Relaxed point defects in MgIn4ON4 (Cmc21)

Each is one defect in a periodic cell, named by the atoms that it adds and removes. Nearby atoms may have rearranged, and its site needn't be the most stable one. Unless it was free, the lattice is the bulk crystal's, which may come from another functional.

One interstitial O atom (In48Mg12N48O13, charge -2), loosely relaxed in r2SCAN+rVV10:
121
Lattice="10.5125 0 0 0 0 -11.2257 5.2563 15.0878 0" pbc="T T T"
In 3.508 2.05 -11.215
In 5.254 5.095 -11.159
In 12.271 5.095 -11.158
Mg 3.505 7.983 -11.133
O 7.007 7.941 -9.191
O 10.518 7.941 -9.192
N 5.251 10.967 -9.157
N 8.76 10.971 -9.187
N 12.27 10.968 -9.158
N 3.507 2.084 -9.065
N 7.013 2.084 -9.083
N 10.514 2.083 -9.083
N 8.761 5.182 -9.099
O 3.506 7.94 -9.081
N 7.005 14.07 -9.076
N 10.515 14.071 -9.076
N 14.016 14.07 -9.109
N 5.256 5.205 -9.037
N 12.266 5.205 -9.037
Mg 8.763 7.116 -8.454
In 1.751 1.03 -8.423
In 5.264 1.031 -8.423
In 8.764 1.025 -8.434
In 3.505 4.155 -8.413
In 7.014 4.154 -8.437
In 10.509 4.152 -8.438
Mg 5.289 7.136 -8.352
Mg 12.235 7.135 -8.353
In 3.505 9.993 -8.405
In 7.019 9.982 -8.443
In 10.503 9.981 -8.444
In 5.252 13.006 -8.447
In 8.76 12.99 -8.436
In 12.269 13.006 -8.447
O 8.765 7.065 -6.456
N 1.758 1.019 -6.274
N 5.26 1.02 -6.274
N 8.765 1.027 -6.279
N 3.507 4.135 -6.261
N 6.997 4.115 -6.281
N 10.529 4.115 -6.282
O 5.281 7.162 -6.292
O 12.245 7.162 -6.293
N 3.505 9.892 -6.283
N 6.98 9.912 -6.343
N 10.543 9.912 -6.344
N 5.25 13.019 -6.296
N 8.761 12.967 -6.29
N 12.271 13.019 -6.296
In 5.261 10.937 -5.668
In 12.262 10.937 -5.668
In 3.509 2.073 -5.619
In 7.009 2.07 -5.613
In 10.521 2.069 -5.613
In 8.764 5.121 -5.618
In 5.265 5.153 -5.557
In 12.262 5.153 -5.558
Mg 3.506 7.977 -5.574
In 8.762 10.838 -5.557
In 7.025 14.035 -5.643
In 10.496 14.036 -5.643
In 14.017 14.057 -5.627
Mg 7.176 8.052 -5.432
Mg 10.345 8.053 -5.433
O 8.762 8.785 -4.331
N 3.507 2.025 -3.469
N 7.035 2.117 -3.462
N 10.491 2.117 -3.463
N 8.762 5.268 -3.489
O 3.505 7.91 -3.51
N 5.279 10.937 -3.506
N 12.24 10.938 -3.506
N 6.969 14.124 -3.493
N 10.551 14.125 -3.493
N 14.017 14.054 -3.471
N 1.793 5.134 -3.431
N 5.219 5.134 -3.431
O 6.716 7.824 -3.359
O 10.805 7.823 -3.354
N 8.759 11.205 -3.41
Mg 8.762 7.268 -2.937
In 7.103 9.89 -2.903
In 10.418 9.89 -2.903
In 12.245 12.986 -2.85
In 8.764 1.021 -2.826
In 1.72 1.056 -2.816
In 5.295 1.056 -2.815
In 3.506 4.065 -2.814
In 7.031 4.201 -2.845
In 10.494 4.201 -2.845
In 3.504 9.951 -2.821
In 5.276 12.985 -2.849
In 8.761 13.17 -2.792
Mg 5.125 7.034 -2.694
Mg 12.398 7.034 -2.693
N 1.743 1.034 -0.658
N 5.272 1.035 -0.658
N 8.764 1.022 -0.669
N 7.011 4.137 -0.68
N 10.513 4.137 -0.68
O 8.76 7.163 -0.747
N 3.503 9.872 -0.683
N 7.019 9.893 -0.732
N 10.5 9.893 -0.733
N 5.259 13.011 -0.692
N 12.261 13.011 -0.692
N 3.506 4.1 -0.648
O 5.201 7.118 -0.636
O 12.321 7.118 -0.635
N 8.76 13.076 -0.64
Mg 10.522 7.981 -0.051
In 5.272 10.922 -0.1
In 12.246 10.923 -0.101
In 8.76 10.961 -0.135
In 7.024 2.086 -0.01
In 10.505 2.085 -0.011
In 8.762 5.152 0.001
Mg 7 7.981 -0.05
In 14.016 14.044 -0.041
In 6.99 14.066 -0.002
In 10.53 14.066 -0.002

One interstitial O atom (In48Mg12N48O13, charge -1, atomic moments summing to 0.8 μB), loosely relaxed in r2SCAN+rVV10:
121
Lattice="10.5125 0 0 0 0 -11.2257 5.2563 15.0878 0" pbc="T T T"
In 3.506 2.055 -11.216
In 5.255 5.096 -11.165
In 12.272 5.095 -11.163
In 6.987 14.073 -11.224
In 10.529 14.071 -11.223
Mg 3.511 7.976 -11.135
O 7.008 7.943 -9.191
O 10.518 7.942 -9.189
N 5.25 10.968 -9.154
N 8.761 10.969 -9.18
N 3.505 2.082 -9.066
N 7.01 2.081 -9.084
N 10.511 2.081 -9.084
N 8.76 5.182 -9.102
O 3.507 7.94 -9.083
N 12.268 10.964 -9.145
N 7.003 14.069 -9.073
N 10.512 14.068 -9.073
N 14.012 14.067 -9.103
N 5.256 5.203 -9.044
N 12.265 5.202 -9.042
Mg 8.763 7.112 -8.453
In 1.749 1.034 -8.423
In 5.261 1.033 -8.423
In 8.761 1.028 -8.434
In 3.504 4.155 -8.417
In 7.012 4.152 -8.442
In 10.508 4.152 -8.442
Mg 5.288 7.13 -8.357
Mg 12.238 7.129 -8.355
In 3.506 9.984 -8.406
In 7.015 9.976 -8.447
In 10.499 9.972 -8.443
In 5.249 13.009 -8.444
In 8.756 12.993 -8.437
In 12.265 13.007 -8.443
O 8.765 7.07 -6.451
N 1.754 1.02 -6.274
N 5.255 1.016 -6.273
N 8.761 1.026 -6.278
N 3.506 4.135 -6.265
N 6.995 4.114 -6.286
N 10.527 4.115 -6.286
O 5.28 7.164 -6.297
O 12.248 7.164 -6.294
N 3.504 9.891 -6.282
N 6.977 9.914 -6.344
N 10.544 9.909 -6.336
N 5.245 13.018 -6.291
N 8.755 12.966 -6.287
N 12.267 13.014 -6.291
In 5.258 10.944 -5.664
In 12.265 10.941 -5.658
In 3.506 2.077 -5.621
In 7.004 2.072 -5.616
In 10.517 2.073 -5.615
In 8.761 5.118 -5.622
In 5.264 5.152 -5.564
In 12.261 5.151 -5.563
Mg 3.508 7.968 -5.575
In 8.759 10.851 -5.564
In 7.019 14.043 -5.642
In 10.492 14.04 -5.643
In 14.012 14.062 -5.625
Mg 7.172 8.045 -5.446
Mg 10.352 8.04 -5.433
O 8.758 8.791 -4.336
N 3.506 2.025 -3.471
N 7.03 2.11 -3.464
N 10.49 2.116 -3.465
N 8.761 5.266 -3.492
O 3.511 7.913 -3.509
N 5.284 10.941 -3.504
N 12.251 10.939 -3.5
N 6.971 14.122 -3.491
N 10.546 14.112 -3.49
N 14.015 14.055 -3.47
N 1.792 5.136 -3.437
N 5.222 5.136 -3.437
O 6.73 7.827 -3.374
O 10.805 7.828 -3.36
N 8.778 11.197 -3.418
Mg 8.769 7.26 -2.93
In 7.098 9.891 -2.899
In 10.434 9.886 -2.893
In 8.763 1.026 -2.824
In 1.718 1.061 -2.814
In 5.289 1.054 -2.814
In 3.506 4.07 -2.818
In 7.03 4.197 -2.848
In 10.495 4.202 -2.846
In 3.51 9.945 -2.813
In 5.271 12.991 -2.845
In 12.248 12.988 -2.841
In 8.753 13.168 -2.784
Mg 5.135 7.034 -2.699
Mg 12.399 7.033 -2.695
N 1.742 1.035 -0.659
N 5.269 1.033 -0.659
N 8.762 1.021 -0.668
N 3.507 4.101 -0.654
N 7.012 4.136 -0.684
N 10.513 4.137 -0.683
O 8.766 7.167 -0.749
N 3.509 9.874 -0.677
N 7.024 9.897 -0.734
N 10.506 9.896 -0.727
N 5.257 13.012 -0.688
N 12.26 13.009 -0.684
O 5.211 7.123 -0.643
O 12.324 7.121 -0.639
N 8.758 13.074 -0.637
In 5.276 10.929 -0.095
In 12.253 10.925 -0.089
In 8.765 10.965 -0.128
In 7.021 2.087 -0.011
In 10.503 2.089 -0.011
In 8.762 5.152 -0.002
Mg 7.007 7.977 -0.048
Mg 10.528 7.975 -0.047
In 14.015 14.05 -0.035

One interstitial N atom (In48Mg12N49O12, charge +1, atomic moments summing to 1.4 μB), loosely relaxed in r2SCAN+rVV10:
121
Lattice="10.5125 0 0 0 0 -11.2257 5.2563 15.0878 0" pbc="T T T"
In 5.216 5.142 -11.187
In 12.292 5.141 -11.186
Mg 3.498 7.996 -11.175
Mg 6.964 8.007 -11.194
Mg 10.544 8.006 -11.195
In 8.756 5.123 -11.126
O 6.971 7.958 -9.157
O 10.539 7.958 -9.158
N 6.997 2.024 -9.098
N 10.515 2.027 -9.098
N 3.5 2.095 -9.086
N 5.225 5.227 -9.071
N 12.284 5.226 -9.069
O 3.499 7.946 -9.108
N 8.753 10.944 -9.099
N 5.252 10.968 -9.105
N 12.255 10.968 -9.106
N 7.007 14.059 -9.103
N 10.497 14.058 -9.104
N 14.008 14.061 -9.1
N 8.755 5.18 -8.934
In 6.917 4.079 -8.54
In 10.593 4.08 -8.535
Mg 8.755 7.214 -8.522
In 1.767 1.007 -8.433
In 5.234 1.006 -8.432
In 8.757 1.008 -8.427
In 3.499 4.153 -8.42
Mg 5.251 7.137 -8.367
Mg 12.259 7.137 -8.369
In 3.498 9.99 -8.396
In 6.995 9.982 -8.374
In 10.514 9.983 -8.375
In 5.251 13.021 -8.445
In 8.752 13.003 -8.449
In 12.254 13.021 -8.446
O 8.755 7.28 -6.505
N 6.953 4.092 -6.364
N 10.555 4.096 -6.356
N 1.75 1.025 -6.281
N 5.25 1.024 -6.281
N 8.757 1.027 -6.277
N 3.5 4.147 -6.261
In 8.753 5.17 -6.267
O 5.269 7.156 -6.289
O 12.242 7.158 -6.292
N 3.498 9.889 -6.274
N 6.995 9.891 -6.25
N 10.512 9.894 -6.251
N 5.249 13.015 -6.296
N 8.752 13.01 -6.3
N 12.257 13.015 -6.297
In 5.243 10.949 -5.656
In 8.753 10.948 -5.658
In 12.265 10.949 -5.656
In 3.501 2.076 -5.634
In 7.006 2.068 -5.639
In 10.508 2.069 -5.638
In 5.272 5.127 -5.579
In 12.243 5.129 -5.583
Mg 3.499 7.984 -5.573
Mg 7.039 7.974 -5.558
Mg 10.472 7.976 -5.563
In 7.003 14.052 -5.646
In 10.502 14.051 -5.646
In 14.009 14.052 -5.645
N 8.714 5.822 -4.172
N 3.5 2.101 -3.482
N 6.999 2.074 -3.481
N 10.513 2.074 -3.481
O 3.498 7.948 -3.504
O 6.996 7.991 -3.457
O 10.509 7.982 -3.462
N 5.229 10.992 -3.5
N 8.753 10.982 -3.501
N 12.275 10.99 -3.5
N 7.001 14.066 -3.493
N 10.504 14.065 -3.494
N 14.008 14.08 -3.495
N 5.266 5.227 -3.445
N 12.245 5.229 -3.45
N 8.753 5.115 -3.108
In 3.498 4.165 -2.858
In 1.768 1.012 -2.839
In 5.232 1.011 -2.841
In 8.757 1.023 -2.836
Mg 5.249 7.153 -2.762
Mg 12.26 7.152 -2.762
In 3.498 9.993 -2.775
In 6.985 10.043 -2.786
In 10.521 10.038 -2.788
In 5.242 13.038 -2.829
In 8.753 13.027 -2.827
In 12.263 13.036 -2.829
In 6.847 4.043 -2.719
In 10.66 4.048 -2.727
Mg 8.753 7.321 -2.661
N 1.76 1.023 -0.688
N 5.241 1.023 -0.69
N 8.757 1.016 -0.69
N 3.498 4.127 -0.702
O 5.238 7.162 -0.699
O 12.271 7.161 -0.699
N 3.497 9.899 -0.651
N 7.001 9.906 -0.667
N 10.506 9.905 -0.67
N 5.251 13.017 -0.68
N 8.753 13.006 -0.678
N 12.255 13.017 -0.68
N 6.997 4.119 -0.583
N 10.513 4.12 -0.59
O 8.754 7.163 -0.621
In 7.002 2.018 -0.008
In 10.513 2.021 -0.009
In 3.501 2.074 -0.015
In 8.754 10.942 -0.032
In 5.251 10.954 -0.035
In 12.257 10.954 -0.036
In 14.01 14.049 -0.024
In 7.006 14.054 -0.028
In 10.5 14.054 -0.029

One interstitial N atom (In48Mg12N49O12, charge +3), loosely relaxed in r2SCAN+rVV10:
121
Lattice="10.5125 0 0 0 0 -11.2257 5.2563 15.0878 0" pbc="T T T"
In 7.012 1.968 -11.209
In 10.509 1.967 -11.208
In 1.794 5.138 -11.15
In 5.214 5.138 -11.155
Mg 3.504 7.983 -11.156
In 8.761 5.109 -11.086
Mg 6.949 7.987 -11.124
Mg 10.571 7.988 -11.122
N 6.999 1.997 -9.083
N 10.522 1.997 -9.083
N 3.504 2.072 -9.089
O 3.504 7.919 -9.096
O 6.983 7.933 -9.1
O 10.538 7.934 -9.1
N 5.253 10.946 -9.115
N 8.759 10.923 -9.11
N 12.265 10.946 -9.115
N 7.013 14.033 -9.109
N 10.504 14.032 -9.11
N 14.014 14.041 -9.107
N 5.223 5.21 -9.047
N 12.294 5.21 -9.042
N 8.759 5.158 -8.88
In 6.883 4.032 -8.535
In 10.634 4.032 -8.53
Mg 8.761 7.227 -8.465
In 5.255 12.997 -8.456
In 8.76 12.978 -8.455
In 12.263 12.997 -8.455
In 1.782 0.968 -8.43
In 5.227 0.967 -8.432
In 8.761 0.971 -8.42
In 3.504 4.116 -8.41
In 3.504 9.969 -8.395
In 6.996 9.987 -8.373
In 10.524 9.988 -8.373
Mg 5.246 7.127 -8.343
Mg 12.275 7.128 -8.342
In 8.757 5.098 -6.455
N 1.757 1 -6.28
N 5.248 0.999 -6.281
N 8.759 1.009 -6.274
N 6.951 4.076 -6.328
N 10.562 4.076 -6.322
O 5.267 7.139 -6.268
O 12.253 7.14 -6.268
O 8.761 7.177 -6.337
N 3.502 9.863 -6.275
N 7.001 9.876 -6.255
N 10.515 9.878 -6.256
N 5.25 12.994 -6.309
N 8.757 12.982 -6.307
N 12.264 12.995 -6.308
N 3.501 4.12 -6.25
In 5.241 10.934 -5.671
In 8.758 10.926 -5.659
In 12.276 10.934 -5.671
In 7.006 14.017 -5.663
In 10.507 14.016 -5.663
In 14.013 14.026 -5.655
In 3.503 2.045 -5.629
In 7.003 2.028 -5.648
In 10.514 2.027 -5.646
In 5.259 5.117 -5.587
In 12.256 5.118 -5.588
Mg 3.504 7.973 -5.549
Mg 7.008 7.984 -5.546
Mg 10.514 7.986 -5.545
N 8.728 4.824 -3.884
N 6.99 1.996 -3.487
N 10.522 1.999 -3.486
N 3.501 2.089 -3.47
O 3.505 7.907 -3.481
O 7.028 7.958 -3.453
O 10.501 7.968 -3.455
N 8.757 10.921 -3.498
N 5.212 10.977 -3.518
N 12.305 10.979 -3.518
N 7.011 14.007 -3.51
N 10.501 14.006 -3.509
N 14.014 14.059 -3.506
N 5.28 5.216 -3.442
N 12.235 5.219 -3.444
N 8.783 5.788 -3.322
In 3.501 4.163 -2.856
In 1.799 0.922 -2.841
In 5.203 0.921 -2.842
In 8.758 0.975 -2.815
In 3.503 9.963 -2.774
In 6.949 10.063 -2.792
In 10.57 10.069 -2.793
In 5.237 13.014 -2.835
In 8.756 12.971 -2.833
In 12.278 13.015 -2.836
Mg 5.263 7.142 -2.727
Mg 12.258 7.144 -2.727
In 6.599 3.837 -2.633
In 10.919 3.84 -2.632
Mg 8.767 7.714 -2.461
N 1.759 1.005 -0.694
N 5.248 1.006 -0.695
N 8.76 0.984 -0.679
N 3.503 4.114 -0.698
O 5.248 7.142 -0.668
O 12.273 7.141 -0.666
N 3.502 9.872 -0.656
N 7.016 9.854 -0.68
N 10.501 9.854 -0.681
N 5.26 12.986 -0.688
N 8.758 12.979 -0.688
N 12.256 12.985 -0.69
N 7.014 4.107 -0.587
N 10.507 4.106 -0.585
O 8.761 7.151 -0.55
In 3.504 2.048 -0.014
In 5.256 10.922 -0.04
In 8.758 10.916 -0.036
In 12.26 10.923 -0.04
In 7.012 14.022 -0.03
In 10.505 14.022 -0.031
In 14.014 14.003 -0.025

One interstitial N atom (In48Mg12N49O12, charge -1), loosely relaxed in r2SCAN+rVV10:
121
Lattice="10.5125 0 0 0 0 -11.2257 5.2563 15.0878 0" pbc="T T T"
In 5.223 5.128 -11.213
In 12.264 5.129 -11.222
Mg 3.498 7.988 -11.155
Mg 6.959 8.019 -11.21
Mg 10.551 8.019 -11.211
In 8.755 10.947 -11.207
In 5.247 10.963 -11.209
In 12.263 10.963 -11.219
O 6.957 7.949 -9.185
O 10.562 7.953 -9.189
N 6.996 2.02 -9.129
N 10.512 2.031 -9.132
N 3.498 2.08 -9.099
N 5.227 5.212 -9.093
N 8.751 5.168 -9.084
N 12.275 5.211 -9.1
O 3.504 7.935 -9.088
N 5.267 10.945 -9.052
N 12.253 10.951 -9.061
N 7.008 14.047 -9.085
N 10.498 14.043 -9.085
N 14.013 14.044 -9.086
N 8.752 10.922 -9.046
In 6.954 4.092 -8.569
In 10.549 4.1 -8.56
Mg 8.76 7.171 -8.606
In 8.757 1.01 -8.452
In 1.755 1.011 -8.445
In 5.239 1.007 -8.444
In 3.495 4.149 -8.446
Mg 5.269 7.114 -8.36
Mg 12.255 7.117 -8.375
In 3.501 9.971 -8.356
In 5.255 13.005 -8.415
In 8.752 12.988 -8.418
In 12.256 13.008 -8.417
In 7.006 9.925 -8.306
In 10.511 9.939 -8.327
O 8.782 7.317 -6.673
N 6.959 4.053 -6.414
N 10.557 4.063 -6.4
N 1.752 0.998 -6.293
N 5.245 0.998 -6.292
N 8.759 0.998 -6.3
N 3.501 4.127 -6.289
O 5.28 7.129 -6.287
O 12.253 7.142 -6.301
N 5.256 12.981 -6.267
N 8.756 12.979 -6.269
N 12.26 12.99 -6.269
In 8.759 5.183 -6.16
N 7.01 9.813 -6.176
N 10.521 9.846 -6.2
N 3.507 9.871 -6.235
In 3.499 2.066 -5.651
In 7.007 2.053 -5.659
In 10.508 2.057 -5.657
In 5.288 5.099 -5.597
In 12.237 5.11 -5.603
Mg 3.514 7.954 -5.558
In 5.267 10.906 -5.613
In 8.76 10.909 -5.619
In 12.265 10.918 -5.617
In 7.007 14.038 -5.627
In 10.505 14.038 -5.628
In 14.016 14.038 -5.633
Mg 10.411 7.882 -5.521
Mg 7.161 7.829 -5.443
N 8.642 6.096 -4.342
N 3.494 2.09 -3.497
N 6.989 2.09 -3.503
N 10.51 2.1 -3.5
N 5.244 5.22 -3.468
N 12.252 5.226 -3.474
O 3.5 7.957 -3.485
N 5.221 11.011 -3.462
N 8.757 10.99 -3.461
N 12.286 11.006 -3.464
N 7.001 14.075 -3.474
N 10.504 14.071 -3.475
N 14.01 14.096 -3.482
O 10.573 8.033 -3.404
O 6.922 8.056 -3.34
N 8.733 5.3 -3.177
In 8.752 1.057 -2.855
In 3.491 4.156 -2.872
In 10.518 4.162 -2.851
In 1.747 1.04 -2.846
In 5.242 1.035 -2.846
In 6.969 4.144 -2.829
Mg 5.237 7.141 -2.751
Mg 12.27 7.145 -2.766
In 8.753 13.036 -2.803
In 12.268 13.05 -2.811
In 5.239 13.052 -2.808
Mg 8.75 7.289 -2.704
In 3.499 9.991 -2.739
In 10.532 10.049 -2.747
In 6.978 10.068 -2.731
N 1.75 1.022 -0.692
N 5.236 1.018 -0.692
N 8.752 1.022 -0.702
N 3.489 4.126 -0.712
N 6.978 4.118 -0.657
N 10.506 4.127 -0.681
O 5.222 7.165 -0.688
O 12.281 7.168 -0.7
N 5.246 13.022 -0.655
N 8.751 13.011 -0.651
N 12.261 13.023 -0.658
O 8.757 7.233 -0.612
N 3.5 9.902 -0.611
N 6.995 9.942 -0.614
N 10.513 9.938 -0.627
In 10.505 2.06 -0.052
In 6.995 2.049 -0.048
In 3.495 2.077 -0.028
In 8.743 5.147 -0.03
In 7.003 14.064 -0.012
In 10.502 14.06 -0.013
In 14.01 14.069 -0.012

One interstitial N atom (In48Mg12N49O12, charge -3), loosely relaxed in r2SCAN+rVV10:
121
Lattice="10.5125 0 0 0 0 -11.2257 5.2563 15.0878 0" pbc="T T T"
In 3.507 2.046 -11.198
In 7.028 2.087 -11.223
In 10.498 2.089 -11.222
In 8.76 5.153 -11.21
In 6.976 14.074 -11.218
In 10.543 14.073 -11.217
In 5.253 5.093 -11.146
In 12.27 5.093 -11.147
Mg 3.504 7.986 -11.138
O 7.007 7.936 -9.209
O 10.516 7.936 -9.211
N 5.248 10.97 -9.184
N 8.76 10.982 -9.246
N 12.28 10.972 -9.188
N 7.016 2.089 -9.07
N 10.511 2.09 -9.07
N 8.761 5.185 -9.086
O 3.505 7.941 -9.089
N 6.999 14.077 -9.068
N 10.524 14.077 -9.067
N 14.019 14.07 -9.111
N 3.507 2.088 -9.05
N 5.257 5.206 -9.027
N 12.266 5.206 -9.027
Mg 8.762 7.125 -8.454
In 7.029 9.991 -8.474
In 10.498 9.994 -8.485
In 8.761 12.985 -8.451
In 1.75 1.033 -8.412
In 5.266 1.034 -8.412
In 8.764 1.021 -8.424
In 3.506 4.162 -8.397
In 7.014 4.159 -8.419
In 10.509 4.16 -8.42
Mg 5.292 7.143 -8.354
Mg 12.232 7.143 -8.355
In 3.507 9.997 -8.413
In 5.251 12.998 -8.445
In 12.273 12.999 -8.446
O 8.765 7.071 -6.458
N 6.985 9.912 -6.384
N 10.547 9.917 -6.398
N 1.756 1.025 -6.267
N 5.262 1.025 -6.267
N 8.765 1.025 -6.269
N 6.998 4.123 -6.266
N 10.528 4.124 -6.267
O 5.271 7.157 -6.302
O 12.254 7.16 -6.303
N 3.508 9.892 -6.292
N 5.251 13.015 -6.294
N 8.763 12.961 -6.305
N 12.274 13.017 -6.295
N 3.506 4.14 -6.247
In 5.277 10.922 -5.674
In 12.252 10.923 -5.677
In 3.508 2.075 -5.61
In 7.011 2.074 -5.602
In 10.519 2.075 -5.603
In 8.764 5.14 -5.6
Mg 3.507 7.975 -5.583
In 7.033 14.03 -5.641
In 10.492 14.031 -5.644
In 14.019 14.049 -5.617
In 5.265 5.163 -5.536
In 12.261 5.165 -5.536
In 8.767 10.823 -5.511
Mg 7.192 8.069 -5.414
Mg 10.34 8.071 -5.424
N 8.779 8.907 -4.226
N 3.507 2.004 -3.461
N 7.049 2.123 -3.454
N 10.474 2.128 -3.455
N 8.758 5.251 -3.474
O 3.501 7.89 -3.52
N 5.294 10.911 -3.511
N 12.221 10.91 -3.513
N 14.016 14.035 -3.463
N 6.938 14.167 -3.497
N 10.578 14.161 -3.5
N 1.806 5.096 -3.413
N 5.207 5.098 -3.413
O 6.685 7.726 -3.403
O 10.825 7.703 -3.405
N 8.745 11.352 -3.376
Mg 8.757 7.252 -2.93
In 7.162 9.855 -2.949
In 10.356 9.856 -2.95
In 5.291 12.963 -2.862
In 12.23 12.963 -2.862
In 8.764 1.005 -2.82
In 1.7 1.079 -2.805
In 5.311 1.073 -2.805
In 3.506 4.035 -2.794
In 7.033 4.202 -2.831
In 10.489 4.208 -2.831
In 3.503 9.939 -2.844
In 8.757 13.275 -2.772
Mg 5.108 7.004 -2.692
Mg 12.412 7.002 -2.691
N 7.019 9.883 -0.765
N 10.499 9.884 -0.765
N 8.763 1.018 -0.66
N 7.011 4.136 -0.665
N 10.511 4.138 -0.665
O 8.758 7.152 -0.742
N 3.503 9.865 -0.703
N 5.262 13.009 -0.701
N 12.259 13.01 -0.702
N 1.737 1.046 -0.646
N 5.275 1.045 -0.647
N 3.505 4.094 -0.629
O 5.196 7.11 -0.632
O 12.324 7.111 -0.634
N 8.76 13.12 -0.619
In 8.758 10.981 -0.206
Mg 7.001 7.981 -0.063
Mg 10.518 7.98 -0.067
In 5.278 10.913 -0.128
In 12.242 10.913 -0.132
In 14.017 14.032 -0.047

One interstitial N atom (In48Mg12N49O12, charge +2, atomic moments summing to 0.7 μB), loosely relaxed in r2SCAN+rVV10:
121
Lattice="10.5125 0 0 0 0 -11.2257 5.2563 15.0878 0" pbc="T T T"
In 7.007 2.008 -11.218
In 10.513 2.006 -11.218
In 12.298 5.148 -11.171
In 5.217 5.151 -11.171
Mg 3.496 8 -11.174
Mg 6.957 8.012 -11.171
Mg 10.548 8.01 -11.173
In 8.76 5.132 -11.101
N 6.999 2.036 -9.087
N 10.518 2.032 -9.087
N 3.502 2.101 -9.09
N 5.229 5.229 -9.058
N 12.284 5.229 -9.058
O 3.498 7.945 -9.11
O 6.974 7.96 -9.138
O 10.535 7.96 -9.14
N 8.753 10.949 -9.12
N 5.248 10.971 -9.121
N 12.255 10.971 -9.123
N 7.007 14.062 -9.117
N 10.499 14.064 -9.117
N 14.008 14.064 -9.113
N 8.757 5.184 -8.906
In 6.913 4.081 -8.517
In 10.602 4.078 -8.518
Mg 8.755 7.229 -8.496
In 5.251 13.024 -8.462
In 8.753 13.007 -8.467
In 12.255 13.023 -8.461
In 1.775 1.003 -8.437
In 5.231 1.005 -8.437
In 8.758 1.002 -8.432
In 3.5 4.152 -8.417
Mg 5.247 7.146 -8.363
Mg 12.262 7.145 -8.364
In 3.496 9.994 -8.408
In 6.993 10 -8.388
In 10.514 9.999 -8.388
O 8.753 7.263 -6.449
N 1.756 1.028 -6.286
N 5.25 1.03 -6.285
N 8.757 1.03 -6.284
N 6.96 4.107 -6.325
N 10.555 4.102 -6.326
N 3.5 4.151 -6.253
In 8.76 5.165 -6.291
O 5.264 7.162 -6.284
O 12.242 7.161 -6.285
N 3.495 9.891 -6.286
N 6.993 9.908 -6.267
N 10.511 9.908 -6.267
N 5.247 13.021 -6.313
N 8.753 13.015 -6.318
N 12.258 13.02 -6.313
In 10.51 2.056 -5.651
In 5.236 10.959 -5.673
In 8.751 10.958 -5.671
In 12.267 10.959 -5.673
In 7.003 14.049 -5.663
In 10.503 14.05 -5.664
In 14.008 14.051 -5.659
In 3.503 2.075 -5.634
In 7.008 2.061 -5.65
In 5.263 5.139 -5.579
In 12.25 5.137 -5.581
Mg 3.496 7.994 -5.573
Mg 7.017 8.006 -5.572
Mg 10.489 8.005 -5.577
N 8.724 5.813 -4.051
N 7.004 2.049 -3.489
N 10.514 2.036 -3.492
N 3.502 2.106 -3.48
O 3.492 7.932 -3.503
O 6.996 7.98 -3.472
O 10.492 7.966 -3.476
N 5.22 10.988 -3.517
N 8.75 10.969 -3.514
N 12.277 10.984 -3.517
N 7.004 14.051 -3.51
N 10.502 14.054 -3.51
N 14.006 14.071 -3.509
N 5.276 5.229 -3.438
N 12.228 5.224 -3.44
N 8.776 5.16 -3.036
In 3.496 4.168 -2.852
In 1.785 0.981 -2.844
In 5.221 0.984 -2.844
In 8.758 0.997 -2.826
Mg 12.252 7.153 -2.75
In 3.494 9.987 -2.784
In 10.528 10.045 -2.804
In 6.971 10.054 -2.801
In 5.24 13.032 -2.843
In 8.753 13.014 -2.841
In 12.263 13.029 -2.843
In 10.759 3.943 -2.687
In 6.742 3.951 -2.682
Mg 5.246 7.158 -2.749
Mg 8.743 7.448 -2.603
N 1.76 1.028 -0.695
N 5.247 1.03 -0.696
N 8.758 1.015 -0.686
N 3.503 4.134 -0.698
O 5.24 7.162 -0.689
O 12.265 7.16 -0.691
N 3.495 9.897 -0.663
N 7.002 9.895 -0.685
N 10.502 9.893 -0.688
N 5.253 13.015 -0.696
N 8.754 13.007 -0.694
N 12.253 13.015 -0.696
N 7.008 4.126 -0.587
N 10.51 4.121 -0.586
O 8.752 7.166 -0.597
In 8.753 10.942 -0.05
In 12.253 10.951 -0.051
In 3.503 2.074 -0.016
In 5.249 10.952 -0.05
In 14.009 14.037 -0.034
In 7.006 14.051 -0.04
In 10.501 14.052 -0.04
